Relaxed point defects in LaKCuH5 (Ama2)

Each is one defect in a periodic cell, named by the atoms that it adds and removes. Nearby atoms may have rearranged, and its site needn't be the most stable one. Unless it was free, the lattice is the bulk crystal's, which may come from another functional.

K in place of one H atom (Cu8H39K9La8, charge +2), loosely relaxed in r2SCAN:
64
Lattice="0 7.1619 6.3293 -7.5921 -7.1619 2.1098 7.5921 -7.1619 2.1098" pbc="T T T"
K -0.661 -3.29 1.595
H -5.608 -5.659 1.791
H 1.849 -5.674 1.837
Cu 1.829 -1.296 1.756
H 1.296 0.205 1.832
K -3.618 -3.765 2.042
H 1.092 -1.989 2.98
H 6.893 -5.146 3.253
H -1.872 -7.55 3.605
H -1.721 1.387 3.606
H 5.852 -7.413 3.689
H -0.497 -5.416 3.708
H 0.526 -9.283 3.763
H -3.577 -5.722 3.804
H -1.997 -1.68 3.789
K -1.996 -10.333 3.948
H -4.172 -8.672 3.928
H 1.56 -6.954 3.896
H 1.76 1.349 3.941
H 3.427 -8.527 4.008
Cu -1.979 -5.99 3.962
H 4.135 -5.609 3.964
Cu 5.751 -5.867 4.094
K -6.151 -4.162 4.142
K 1.946 -4.127 4.07
La -0.017 -0.166 4.12
Cu 1.822 -8.498 4.232
H 3.129 -2.066 5.436
H -2.007 -5.982 5.632
Cu -5.753 -1.419 5.811
H -2.07 -0.281 5.818
H -3.352 1.906 5.829
H 5.441 -0.314 5.875
H 1.911 0.163 5.862
K 2.023 3.007 5.915
H -1.97 -8.711 6.004
H 1.908 -8.614 5.998
La -3.891 -7.238 6.039
K -1.96 -3.305 5.968
H 0.366 -1.835 5.983
La -0.109 -7.194 6.079
La 3.829 -7.084 6.098
H 1.838 -5.74 6.077
K 5.507 -3.143 6.093
H -0.37 1.578 6.097
H -4.312 -1.983 6.175
Cu 1.915 -1.394 6.214
Cu -1.948 1.258 6.289
H 1.486 5.512 6.535
H -3.373 -5.259 7.525
H 5.509 1.408 7.71
H 2.021 -1.489 7.838
H 0.297 -8.991 8.002
H -0.497 -5.587 7.996
K 1.607 -4.056 8.031
H -2.005 1.249 7.955
H -1.915 -1.656 8.052
La -3.869 -0.27 8.124
H 1.899 -6.998 8.162
Cu -2.094 -5.896 8.206
H 5.706 -1.559 8.212
La -0.026 -0.122 8.22
La 3.792 -0.014 8.35
La -0.101 -6.998 10.165

K in place of one H atom (Cu8H39K9La8, charge +3, atomic moments summing to 0.7 μB), relaxed in r2SCAN:
64
Lattice="0 7.1619 6.3293 -7.5921 -7.1619 2.1098 7.5921 -7.1619 2.1098" pbc="T T T"
K -0.74 -3.161 1.574
Cu 1.81 -1.284 1.736
H -5.607 -5.682 1.807
H 1.859 -5.725 1.835
H 1.238 0.207 1.849
H -1.989 -5.876 1.965
K -3.722 -3.756 2.175
H 1.086 -1.985 2.972
H 6.811 -5.141 3.242
H -1.652 -7.587 3.737
H 5.887 -7.415 3.745
Cu -1.979 -5.975 3.722
H -3.577 -5.878 3.74
H -0.473 -5.454 3.721
H -1.713 1.413 3.681
H 0.589 -9.357 3.757
H -2.006 -1.666 3.836
K -2.003 -10.338 3.923
H -4.19 -8.66 3.888
H 1.553 -6.978 3.861
H 1.764 1.341 3.946
H 4.124 -5.634 4.034
K 1.947 -4.142 4.037
H 3.457 -8.495 4.063
La 0.004 -0.195 4.142
Cu 1.839 -8.508 4.235
Cu 5.74 -5.875 4.16
K -6.28 -4.146 4.185
H -2.035 -5.821 5.336
H 3.127 -2.079 5.356
Cu -5.783 -1.405 5.76
H 1.941 0.147 5.843
H -2.071 -0.267 5.932
K 2.053 2.983 5.94
H -1.988 -8.716 5.959
H 1.878 -8.591 6.006
La -3.889 -7.249 6.016
La -0.165 -7.208 5.985
K -1.938 -3.269 5.984
H 0.383 -1.816 6.047
La 3.812 -7.095 6.135
H 1.817 -5.766 6.061
K 5.496 -3.088 6.071
H -3.395 1.867 6.119
H -4.375 -2.047 6.174
Cu 1.962 -1.41 6.193
Cu -1.927 1.297 6.347
H -0.358 1.588 6.31
H 1.461 5.53 6.514
H -3.323 -5.255 7.375
H 5.477 1.428 7.597
H -2.136 -7.47 7.833
H 2.095 -1.523 7.819
H -0.49 -5.58 7.921
H 0.251 -8.899 7.953
K 1.629 -4.081 8.018
La -3.918 -0.301 8.037
Cu -2.073 -5.898 8.102
H -1.931 -1.646 8.057
H 2.029 -7.012 8.198
H 5.72 -1.487 8.173
La 0.036 -0.217 8.206
La 3.801 0.002 8.407
La -0.107 -6.982 10.164

K in place of one H atom (Cu8H39K9La8, charge +1, atomic moments summing to 0.5 μB), relaxed in r2SCAN:
64
Lattice="0 7.1619 6.3293 -7.5921 -7.1619 2.1098 7.5921 -7.1619 2.1098" pbc="T T T"
K -0.714 -3.288 1.611
H -5.593 -5.66 1.779
H 1.847 -5.675 1.837
Cu 1.799 -1.339 1.809
H 1.373 0.194 1.871
K -3.658 -3.761 2.035
H 1.028 -2.023 3.01
H -1.655 1.457 3.493
H 5.837 -7.387 3.601
H -0.561 -5.332 3.674
H 0.565 -9.322 3.808
H -1.693 -7.55 3.761
H -3.598 -5.763 3.788
H 4.174 -5.564 3.841
H -2.035 -1.665 3.777
H 1.432 -6.956 3.935
K -1.993 -10.337 3.953
H -4.197 -8.731 3.951
H 3.448 -8.469 3.953
Cu -2.008 -5.986 3.981
Cu 5.787 -5.838 3.997
H 1.756 1.381 3.97
K 1.954 -4.12 4.06
La -0.019 -0.157 4.13
Cu 1.857 -8.485 4.206
K -6.149 -4.175 4.151
H -0.643 -12.313 5.255
H 3.168 -2.069 5.546
H -2.023 -5.97 5.655
H -3.29 2.04 5.697
Cu -5.709 -1.417 5.791
H -2.191 -0.282 5.893
H 1.916 0.153 5.877
K 1.994 3.013 5.933
H -1.983 -8.736 6.026
H 1.985 -8.601 6.02
La -0.112 -7.228 6.001
La 3.902 -7.009 6.028
K -2.009 -3.293 5.961
H 0.361 -1.849 6.021
H 5.348 -0.334 5.975
La -3.935 -7.263 6.065
H 1.832 -5.738 6.058
K 5.563 -3.147 6.093
H -0.414 1.579 6.131
Cu 1.906 -1.401 6.253
Cu -2.003 1.273 6.281
H -4.43 -2.163 6.381
H 1.454 5.483 6.583
H -3.393 -5.285 7.583
H 5.565 1.437 7.67
H 0.315 -8.924 7.93
H -0.476 -5.63 7.891
H 1.981 -1.456 7.889
H -2.078 1.248 7.934
K 1.599 -4.063 8.02
H -1.913 -1.658 8.087
La -3.911 -0.319 8.13
H 2.102 -7.022 8.182
Cu -2.055 -5.907 8.174
H 5.727 -1.591 8.205
La -0.051 -0.096 8.234
La 3.834 -0.002 8.238
La -0.074 -7.031 10.171

K in place of one La atom (Cu8H40K9La7, charge -2), loosely relaxed in r2SCAN:
64
Lattice="0 7.1619 6.3293 -7.5921 -7.1619 2.1098 7.5921 -7.1619 2.1098" pbc="T T T"
H 1.881 -5.643 1.76
H -5.371 -5.459 1.812
K -1.946 -3.251 1.816
H 0.49 -1.967 1.969
Cu 1.979 -1.382 2.114
H 0.455 -9.072 3.459
H -0.436 -5.344 3.527
H -1.918 -7.435 3.624
H 1.805 -6.905 3.599
H 4.236 -5.187 3.638
H -4.239 -9.123 3.673
H -3.347 -5.344 3.67
H -1.99 1.345 3.745
H 3.388 -8.87 3.77
H 2 -1.349 3.786
H 5.434 -7.353 3.903
K -5.699 -3.978 3.93
K 1.85 -4.016 3.925
H -1.872 -1.583 3.853
La -0.001 0 3.923
H 1.865 1.57 3.906
K -1.862 -10.274 3.999
Cu 1.837 -8.455 3.985
H -5.443 -6.963 3.963
Cu -1.864 -5.884 4.003
H 7.117 -5.218 4.078
Cu 5.617 -5.777 4.192
H 1.814 -8.493 5.605
H -1.831 -5.81 5.619
H -4.231 -1.922 5.571
H -1.897 -0.317 5.695
H 0.449 -1.841 5.818
H 1.777 0.285 5.785
H -3.457 1.664 5.768
H 3.492 -1.604 5.853
H -0.429 1.727 5.881
H -1.907 -8.621 6.009
H 1.913 -5.662 5.969
K -1.916 -3.181 6.022
K 5.745 -3.134 6.044
La 3.775 -7.25 6.063
La -3.771 -7.059 6.114
Cu -5.662 -1.415 6.133
Cu 1.935 -1.272 6.128
Cu -1.947 1.228 6.123
K 1.867 3.147 6.112
La 0.004 -7.144 6.195
H 0.499 -9.077 7.637
H -3.367 -5.202 7.699
H -0.494 -5.206 7.664
H -5.614 -1.551 7.726
H 5.627 1.552 7.744
H 1.975 -1.3 7.792
H -1.967 1.229 7.771
H -1.953 -7.287 7.867
H 1.915 -7.007 7.857
K 1.904 -3.996 8.145
H -1.892 -1.547 8.067
La 0.01 -0.016 8.143
H 5.39 -1.722 8.157
La 3.862 0.032 8.231
Cu -1.921 -5.718 8.252
La -3.862 -0.042 8.273
K 0.007 -7.159 10.402

La in place of one H atom (Cu8H39K8La9, charge -2), loosely relaxed in r2SCAN:
64
Lattice="0 7.1619 6.3293 -7.5921 -7.1619 2.1098 7.5921 -7.1619 2.1098" pbc="T T T"
H 0.568 -2.132 1.292
H 1.842 -5.679 1.693
K -1.684 -3.182 1.683
H -5.436 -5.398 2.013
Cu 1.833 -1.403 2.029
H 6.819 -5.024 3.344
H 3.358 -8.952 3.602
H 0.384 -8.949 3.611
H -1.821 -7.531 3.582
H 1.795 -6.863 3.596
H -0.614 -5.238 3.593
H -1.904 1.34 3.62
K -4.129 -3.314 3.718
H 1.78 -1.636 3.673
H -4.2 -8.956 3.796
H 5.461 -7.41 3.76
H -3.58 -5.881 3.802
H 4.112 -5.387 3.757
K 1.804 -4.133 3.914
K -1.858 -10.369 3.957
Cu 1.864 -8.418 3.959
Cu -1.943 -6.003 4.032
H -2.082 -1.695 3.958
La -0.086 -0.09 4.033
Cu 5.634 -5.837 4.109
La -6.311 -5.594 4.202
H 1.938 -8.434 5.602
H 1.831 0.193 5.585
H -3.369 2.037 5.576
H -1.968 -5.966 5.66
H -4.748 -4.962 5.801
H -4.183 -1.664 5.851
H -0.485 1.724 5.934
H -1.923 -8.745 6.009
H 1.81 -5.63 6.029
K 5.793 -3.2 6.046
H 3.399 -1.738 6.015
H -2.241 -0.209 5.964
K 1.929 3.089 5.986
La -3.878 -7.305 6.084
La -0.02 -7.247 6.128
La 3.751 -7.031 6.137
Cu -5.758 -1.371 6.139
K -1.932 -3.355 6.193
H 0.324 -1.858 6.163
Cu 1.85 -1.323 6.225
Cu -2.046 1.364 6.211
La -0.065 7.041 6.313
H 0.563 -9.211 7.536
H -0.521 -5.263 7.648
H -5.799 -1.483 7.746
H -2.1 1.413 7.848
H 5.724 1.378 7.782
H 1.868 -1.206 7.89
H -1.611 -7.508 8.017
H 1.771 -6.937 7.995
H -3.41 -5.65 8.015
H -1.918 -1.65 8.092
H 5.656 -1.584 8.114
La -0.101 -0.023 8.142
K 1.794 -3.961 8.23
La -3.858 -0.175 8.211
La 3.807 0.004 8.188
Cu -1.836 -5.939 8.285

La in place of one H atom (Cu8H39K8La9, charge -1, atomic moments summing to 1.5 μB), loosely relaxed in r2SCAN:
64
Lattice="0 7.1619 6.3293 -7.5921 -7.1619 2.1098 7.5921 -7.1619 2.1098" pbc="T T T"
H 0.563 -2.032 1.231
K -1.629 -3.172 1.602
H 1.836 -5.661 1.782
H -5.758 -5.763 1.958
Cu 1.765 -1.202 1.979
H 6.915 -5.188 3.155
H -1.809 1.322 3.522
H -1.859 -7.487 3.607
H 5.594 -7.447 3.576
H -0.658 -5.171 3.56
H 1.751 -1.516 3.609
H 0.365 -8.956 3.743
H 3.379 -8.934 3.672
H -4.258 -8.868 3.816
H 1.763 -6.895 3.753
H -3.645 -5.822 3.768
H 4.173 -5.432 3.795
K -3.798 -3.238 3.774
K -1.921 -10.408 3.935
K 1.814 -4.042 3.921
H -2.062 -1.546 3.871
Cu -1.976 -5.947 4.029
Cu 5.744 -5.908 4.017
Cu 1.873 -8.474 4.056
La -6.183 -5.196 4.212
La -0.116 -0.169 4.188
H -3.319 2.086 5.558
H 1.964 -8.508 5.715
H -1.972 -5.923 5.661
H 1.831 0.196 5.73
H -4.125 -1.609 5.8
H -2.231 -0.198 5.85
H -4.554 -4.873 5.858
H -1.959 -8.739 5.966
H 1.772 -5.589 6.032
K 5.648 -3.215 5.99
H 3.38 -1.767 5.988
Cu -5.712 -1.419 6.047
K 1.904 3.072 6.022
La -0.04 -7.261 6.086
La -3.895 -7.248 6.088
La 3.74 -6.963 6.09
H 0.36 -1.894 6.07
H -0.465 1.614 6.111
Cu -2.068 1.345 6.249
K -1.883 -3.369 6.287
Cu 1.863 -1.342 6.283
H 0.46 -9.178 7.673
H -5.734 -1.542 7.676
H -0.516 -5.334 7.769
H 5.687 1.263 7.777
H 1.835 -1.301 7.937
H -2.129 1.376 7.883
H -1.661 -7.546 7.981
H 1.709 -6.979 7.97
H -3.438 -5.617 8.036
H 5.574 -1.62 8.048
H -1.905 -1.621 8.124
La -3.876 -0.204 8.22
La -0.089 0.005 8.209
La 3.763 -0.016 8.211
Cu -1.895 -5.983 8.272
K 1.82 -4.009 8.286
La -0.065 -7.377 10.253

La in place of one K atom (Cu8H40K7La9, charge +2), loosely relaxed in r2SCAN:
64
Lattice="0 7.1619 6.3293 -7.5921 -7.1619 2.1098 7.5921 -7.1619 2.1098" pbc="T T T"
H 0.419 -1.628 1.583
H 1.9 -5.687 1.843
K -1.772 -3.161 1.798
H -5.677 -5.386 1.88
Cu 1.894 -1.167 1.987
H 1.9 -1.266 3.623
H -1.891 1.418 3.585
H 0.494 -9.279 3.692
H -4.201 -8.758 3.742
H -2.087 -7.34 3.709
H 5.809 -7.338 3.685
H -5.716 -6.731 3.723
H -0.402 -5.433 3.737
H 4.239 -5.333 3.65
H -3.46 -5.165 3.658
H 7.261 -5.2 3.692
H 3.41 -9.055 3.751
H 1.796 -7.036 3.778
K -2.031 -10.338 3.923
La -5.707 -3.97 3.884
H -1.856 -1.472 3.871
Cu -1.963 -5.782 4.046
K 1.888 -3.941 3.962
La -0.019 0.033 4.035
Cu 1.899 -8.613 4.064
Cu 5.748 -5.784 4.053
H -4.419 -2.307 5.423
H 1.906 -8.699 5.693
H -1.902 -5.743 5.698
H 1.872 0.315 5.701
H -5.699 -5.323 5.811
H 0.399 -1.715 5.824
H -2.063 -0.305 5.841
H -3.431 1.762 5.777
H 3.425 -1.665 5.861
H -0.421 1.676 5.941
H -1.916 -8.631 5.961
La 0.012 -7.135 6.036
H 1.916 -5.694 5.971
La 3.798 -7.161 6.054
La -3.756 -7.136 6.141
K -1.902 -3.137 6.103
K 5.686 -3.134 6.096
Cu -5.701 -1.537 6.064
K 1.884 3.127 6.132
Cu 1.903 -1.23 6.166
Cu -1.961 1.255 6.194
H 0.621 -9.492 7.526
H -5.685 -1.503 7.691
H 1.916 -1.289 7.81
H 5.759 1.328 7.819
H -1.827 -7.455 7.875
H 1.854 -7.108 7.914
H -0.331 -5.463 7.919
H -1.937 1.332 7.856
H -3.353 -5.418 7.991
K 1.902 -3.95 8.043
H 5.792 -1.458 8.132
H -1.974 -1.476 8.154
La -3.826 0.005 8.195
La -0.01 -0.006 8.221
La 3.838 0.021 8.221
Cu -1.836 -5.904 8.28
La 0.053 -7.14 10.291

La in place of one K atom (Cu8H40K7La9, charge +1, atomic moments summing to 0.4 μB), loosely relaxed in r2SCAN:
64
Lattice="0 7.1619 6.3293 -7.5921 -7.1619 2.1098 7.5921 -7.1619 2.1098" pbc="T T T"
H 0.436 -1.676 1.568
H 1.9 -5.648 1.836
K -1.868 -3.162 1.796
H -5.685 -5.395 1.937
Cu 1.892 -1.177 2.004
H 0.446 -9.084 3.523
H 4.251 -5.31 3.644
H -3.425 -5.168 3.586
H 7.227 -5.193 3.596
H 1.895 -1.289 3.638
H -1.91 1.37 3.583
H -4.203 -8.782 3.749
H 3.453 -8.848 3.697
H -2.062 -7.347 3.696
H 5.784 -7.339 3.654
H -0.418 -5.397 3.72
H 1.777 -6.975 3.828
H -5.713 -6.74 3.767
H 1.91 1.694 3.805
K -1.936 -10.336 3.918
H -1.87 -1.501 3.854
Cu 1.89 -8.571 4.021
La -5.703 -4.148 4.021
K 1.89 -3.963 3.971
Cu -1.958 -5.79 4.05
Cu 5.749 -5.79 4.054
La -0.032 0.005 4.059
H -4.388 -2.241 5.441
H 1.891 -8.789 5.624
H -1.879 -5.783 5.699
H -2.042 -0.308 5.823
H 1.86 0.303 5.768
H -3.435 1.759 5.78
H 0.42 -1.766 5.858
H 3.422 -1.696 5.884
H -0.432 1.699 5.899
H -1.907 -8.656 5.964
La 0.008 -7.188 6.033
La 3.792 -7.209 6.038
H 1.915 -5.691 6.001
K -1.918 -3.162 6.086
K 5.693 -3.164 6.079
Cu -5.696 -1.51 6.074
K 1.887 3.143 6.103
La -3.763 -7.154 6.151
Cu 1.908 -1.244 6.195
Cu -1.961 1.257 6.177
H 0.588 -9.411 7.561
H -5.684 -1.444 7.702
H 1.93 -1.286 7.839
H -1.923 1.332 7.83
H 5.751 1.339 7.795
H -1.849 -7.451 7.882
H 1.863 -7.088 7.896
H -0.313 -5.484 7.931
H -3.334 -5.383 7.941
K 1.896 -3.953 8.113
H -1.961 -1.47 8.136
H 5.772 -1.452 8.115
La -3.809 0.041 8.232
La -0.001 0.002 8.228
La 3.827 0.039 8.225
Cu -1.835 -5.895 8.26
La 0.041 -7.115 10.329

La in place of one Cu atom (Cu7H40K8La9, charge +2), loosely relaxed in r2SCAN:
64
Lattice="0 7.1619 6.3293 -7.5921 -7.1619 2.1098 7.5921 -7.1619 2.1098" pbc="T T T"
H 0.408 -1.829 1.709
K -1.989 -3.116 1.889
Cu 1.933 -1.423 2.048
H -5.684 -5.817 2.083
K 1.837 -4.345 3.002
H 1.848 -6.872 3.469
H -4.321 -9.215 3.564
H 0.481 -8.985 3.634
H -1.815 1.381 3.606
H 3.357 -8.89 3.691
H -1.942 -7.401 3.709
H 5.63 -7.365 3.679
H -3.441 -5.394 3.697
H -0.37 -5.429 3.701
H 2.003 -1.711 3.709
H 7.242 -5.434 3.765
H 4.202 -5.235 3.773
H -1.974 -1.359 3.923
La 0.027 0.036 3.94
K -1.872 -10.268 4.022
Cu -1.904 -5.815 3.983
H 1.88 1.566 3.958
Cu 1.892 -8.345 4.078
Cu 5.685 -5.802 4.054
K -5.697 -3.862 4.051
H -5.642 -6.996 4.178
H 1.904 -0.378 5.527
H -1.918 -5.707 5.645
H 1.896 -8.317 5.695
H -3.261 2.166 5.659
La 1.993 -2.68 5.784
H -4.249 -1.631 5.771
H 1.883 -5.132 5.887
H 0.031 -1.596 5.874
H -0.35 1.552 5.949
K 1.871 3.247 5.907
H -1.839 -8.518 6.038
K -2.147 -3.135 6.039
K 5.977 -3.146 6.035
H 3.852 -1.457 5.989
H -2.266 -0.174 5.982
La -3.75 -7.034 6.124
La -0.015 -6.973 6.101
La 3.814 -6.992 6.129
Cu -5.723 -1.137 6.135
Cu -1.948 1.375 6.227
H 1.901 1.169 7.61
H 1.925 -1.555 7.66
H 0.399 -8.758 7.835
H -0.454 -5.079 7.844
H -5.73 -1.286 7.773
H -1.762 -7.273 7.901
H 1.885 -6.72 7.912
H -1.908 1.395 7.881
H 5.705 1.402 7.869
H -3.397 -5.373 7.97
H -1.905 -1.589 8.129
H 5.722 -1.558 8.121
La -0.041 -0.099 8.11
La 3.844 -0.089 8.139
Cu -1.847 -5.741 8.339
La -3.772 -0.086 8.281
K 1.892 -4.081 8.859
La -0.023 -7.186 10.407

La in place of one Cu atom (Cu7H40K8La9, charge +1, atomic moments summing to 0.4 μB), loosely relaxed in r2SCAN:
64
Lattice="0 7.1619 6.3293 -7.5921 -7.1619 2.1098 7.5921 -7.1619 2.1098" pbc="T T T"
H 0.424 -1.833 1.633
K -1.942 -3.118 1.899
H -5.684 -5.78 2.035
Cu 1.936 -1.409 2.013
K 1.883 -4.305 3.127
H 1.842 -6.877 3.508
H -4.29 -9.183 3.567
H -3.408 -5.334 3.613
H -1.813 1.356 3.59
H 0.477 -8.997 3.66
H 3.368 -8.898 3.733
H -1.954 -7.393 3.7
H 5.676 -7.401 3.651
H 7.228 -5.404 3.707
H 1.973 -1.675 3.692
H -0.372 -5.406 3.755
H 4.206 -5.325 3.76
H -1.993 -1.362 3.923
H 1.901 1.555 3.943
K -1.873 -10.288 4.023
Cu -1.91 -5.812 3.995
Cu 5.705 -5.844 4.043
K -5.692 -3.881 4.041
La 0.034 -0.011 3.961
Cu 1.892 -8.357 4.095
H -5.633 -6.984 4.115
H 1.894 -0.275 5.561
H 1.891 -8.326 5.716
H -1.953 -5.725 5.652
H -4.256 -1.665 5.748
H -3.254 2.143 5.653
La 1.91 -2.623 5.83
H 1.898 -5.149 5.912
H -0.355 1.547 5.926
K 1.869 3.218 5.929
H -1.789 -8.527 6.015
K -2.094 -3.127 6.032
K 5.875 -3.146 6.006
H -0.025 -1.471 5.957
H 3.836 -1.423 5.984
H -2.305 -0.177 5.989
La -3.758 -7.115 6.144
La -0.009 -6.965 6.089
La 3.808 -6.996 6.123
Cu -5.727 -1.166 6.128
Cu -1.946 1.366 6.222
H 1.916 -1.485 7.732
H 1.901 1.226 7.69
H 0.39 -8.793 7.843
H -0.466 -5.094 7.844
H -5.711 -1.297 7.768
H -1.736 -7.292 7.889
H 1.878 -6.744 7.925
H -1.897 1.401 7.867
H 5.701 1.382 7.854
H -3.411 -5.412 7.972
H -1.933 -1.587 8.141
H 5.749 -1.564 8.109
La -0.032 -0.108 8.112
La 3.835 -0.111 8.134
Cu -1.86 -5.764 8.33
La -3.765 -0.058 8.28
K 1.93 -4.048 8.772
La -0.017 -7.182 10.389

Cu in place of one H atom (Cu9H39K8La8, charge +2), relaxed in r2SCAN:
64
Lattice="0 7.1619 6.3293 -7.5921 -7.1619 2.1098 7.5921 -7.1619 2.1098" pbc="T T T"
H 0.507 -0.652 1.687
H 1.926 -5.644 1.756
K -1.837 -3.171 1.766
Cu 1.975 -1.306 1.847
H -5.799 -5.926 2.449
H 1.661 1.243 3.243
H 5.638 -7.48 3.494
H -3.331 -5.414 3.525
H 7.217 -5.287 3.451
H 1.815 -1.64 3.462
H -1.868 -7.459 3.644
H -1.742 1.199 3.569
H 0.439 -8.96 3.729
H -4.072 -8.633 3.739
H 1.889 -6.881 3.707
H 3.432 -8.91 3.818
H -0.353 -5.471 3.82
H 4.328 -5.423 3.793
Cu -6.583 -6.128 3.874
H -2.023 -1.683 3.934
K -1.862 -10.346 3.95
Cu -1.896 -5.903 4.018
K 1.979 -4.121 4.029
K -5.109 -3.629 4.025
Cu 1.917 -8.438 4.068
Cu 5.839 -5.993 4.056
La -0.081 -0.317 4.186
H 1.912 -8.395 5.728
H -1.964 -5.899 5.662
H 1.89 0.147 5.66
H 3.438 -1.834 5.817
H -0.315 1.541 5.821
H -3.315 1.875 5.784
H -4.188 -1.719 5.885
H -2.048 -0.283 5.867
K 1.885 3.007 5.914
H -1.916 -8.713 5.987
La -0.009 -7.15 6.018
K 5.737 -3.302 5.955
H 0.475 -1.952 5.969
La -3.787 -7.319 6.062
La 3.808 -7.095 6.093
H 1.893 -5.679 6.077
K -1.881 -3.273 6.115
Cu 1.964 -1.37 6.227
Cu -1.868 1.296 6.18
Cu -5.681 -1.286 6.26
H -3.453 -5.314 7.511
H 5.538 1.457 7.65
H -1.817 1.383 7.819
H 0.399 -8.858 7.945
H -1.998 -7.419 7.924
H -0.468 -5.476 7.925
H 1.947 -1.367 7.866
H 5.69 -1.634 8.005
H -5.756 -1.468 7.956
Cu -2.068 -5.821 8.134
H -1.907 -1.554 8.105
La -3.69 -0.024 8.103
H 1.855 -6.839 8.24
K 1.867 -3.981 8.213
La 0.033 -0.027 8.26
La 3.812 -0.033 8.26
La -0.202 -7.203 9.925

Cu in place of one H atom (Cu9H39K8La8, charge -2), loosely relaxed in r2SCAN:
64
Lattice="0 7.1619 6.3293 -7.5921 -7.1619 2.1098 7.5921 -7.1619 2.1098" pbc="T T T"
H 0.376 -1.679 1.621
H -5.674 -5.63 1.82
H 1.891 -5.554 1.853
K -1.87 -3.034 1.899
Cu 1.923 -1.312 1.946
H 3.222 -9.246 3.543
H 4.398 -5.098 3.497
H -1.797 1.364 3.504
H -4.265 -9.087 3.574
H -1.904 -7.343 3.636
H -5.673 -6.926 3.641
H -0.58 -5.099 3.561
H 2.006 -1.346 3.555
H 0.445 -8.862 3.732
H 7.28 -5.491 3.656
K -1.86 -10.336 3.833
H -3.445 -5.428 3.833
H 5.342 -7.398 3.856
K -5.659 -4.009 3.937
La 0.072 0.01 3.946
H 1.929 1.533 3.892
H 2.63 -6.934 4
Cu 5.743 -5.829 3.976
K 1.946 -3.996 4.006
H -1.864 -1.494 3.951
Cu -1.899 -5.808 4.109
Cu 1.997 -8.44 4.192
H 0.556 -1.9 5.206
H -1.8 -5.804 5.723
H 1.969 -8.552 5.798
H -1.844 -0.087 5.85
H -0.447 1.925 5.806
H -4.105 -1.725 5.885
H 1.676 0.196 5.872
H -1.938 -8.734 5.952
La 3.893 -7.15 6.032
H 1.853 -5.739 5.996
K 5.668 -3.126 5.997
H 3.353 -1.596 5.954
Cu -2.012 1.508 6.057
K 1.95 3.16 6.051
La 0.001 -7.272 6.167
La -3.771 -7.116 6.152
K -1.598 -3.111 6.159
Cu -5.65 -1.38 6.153
Cu 1.728 -1.398 6.257
H 4.33 -5.17 7.299
H -2.304 1.694 7.629
H -3.272 -5.232 7.718
H 0.523 -9.16 7.769
H -1.881 -7.421 7.783
H -5.716 -1.435 7.797
H 5.648 1.275 7.799
H -0.334 -5.539 8.033
H 1.668 -6.975 8.075
K 2.179 -4.367 8.149
H 5.734 -1.508 8.107
H -1.955 -1.318 8.06
La -0.242 0.287 8.065
Cu -1.909 -5.879 8.291
La -3.843 -0.038 8.287
La 3.717 -0.041 8.304
Cu 1.052 -1.9 8.482
La 0.033 -7.149 10.264

Cu in place of one H atom (Cu9H39K8La8, charge +1, atomic moments summing to 0.4 μB), loosely relaxed in r2SCAN:
64
Lattice="0 7.1619 6.3293 -7.5921 -7.1619 2.1098 7.5921 -7.1619 2.1098" pbc="T T T"
H 1.92 -5.664 1.729
H 0.442 -0.868 1.693
K -1.798 -3.165 1.756
Cu 1.932 -1.367 1.89
H -5.783 -5.823 2.406
H 1.665 1.367 3.299
H 5.641 -7.489 3.506
H 7.267 -5.399 3.487
H 1.863 -1.552 3.538
H -3.368 -5.482 3.613
H -1.741 1.225 3.556
H 0.447 -8.969 3.713
H -1.877 -7.481 3.66
H 1.884 -6.872 3.669
H 3.421 -8.919 3.796
H -4.126 -8.772 3.752
H -0.362 -5.475 3.789
H 4.319 -5.414 3.781
Cu -6.457 -6.155 3.882
H -2.046 -1.667 3.932
K -1.85 -10.353 3.967
Cu 5.827 -5.992 4.046
Cu -1.89 -5.921 4.027
K 1.96 -4.089 3.973
K -5.068 -3.573 3.997
Cu 1.913 -8.419 4.056
La -0.059 -0.299 4.129
H 1.921 -8.361 5.712
H -1.947 -5.885 5.67
H 1.877 0.148 5.653
H -3.272 1.952 5.675
H 3.439 -1.829 5.808
H 0.471 -1.964 5.91
H -4.185 -1.706 5.871
H -2.103 -0.277 5.873
H -0.329 1.519 5.889
K 1.852 3.035 5.923
H -1.911 -8.704 5.996
La -3.799 -7.281 6.037
K 5.737 -3.285 5.959
La -0.027 -7.152 6.077
La 3.833 -7.081 6.103
H 1.887 -5.657 6.06
K -1.887 -3.264 6.108
Cu 1.955 -1.377 6.201
Cu -5.679 -1.271 6.234
Cu -1.899 1.29 6.19
H -3.44 -5.303 7.574
H 5.576 1.446 7.681
H 1.93 -1.37 7.839
H -1.877 1.371 7.829
H 0.417 -8.896 7.921
H -0.465 -5.433 7.892
H -5.738 -1.434 7.906
H -1.968 -7.412 7.957
H 5.643 -1.622 7.997
H -1.876 -1.572 8.111
H 1.842 -6.828 8.214
Cu -2.037 -5.815 8.158
K 1.875 -3.987 8.228
La -3.736 -0.064 8.176
La 0.033 -0.018 8.229
La 3.795 -0.027 8.232
La -0.162 -7.253 10.02
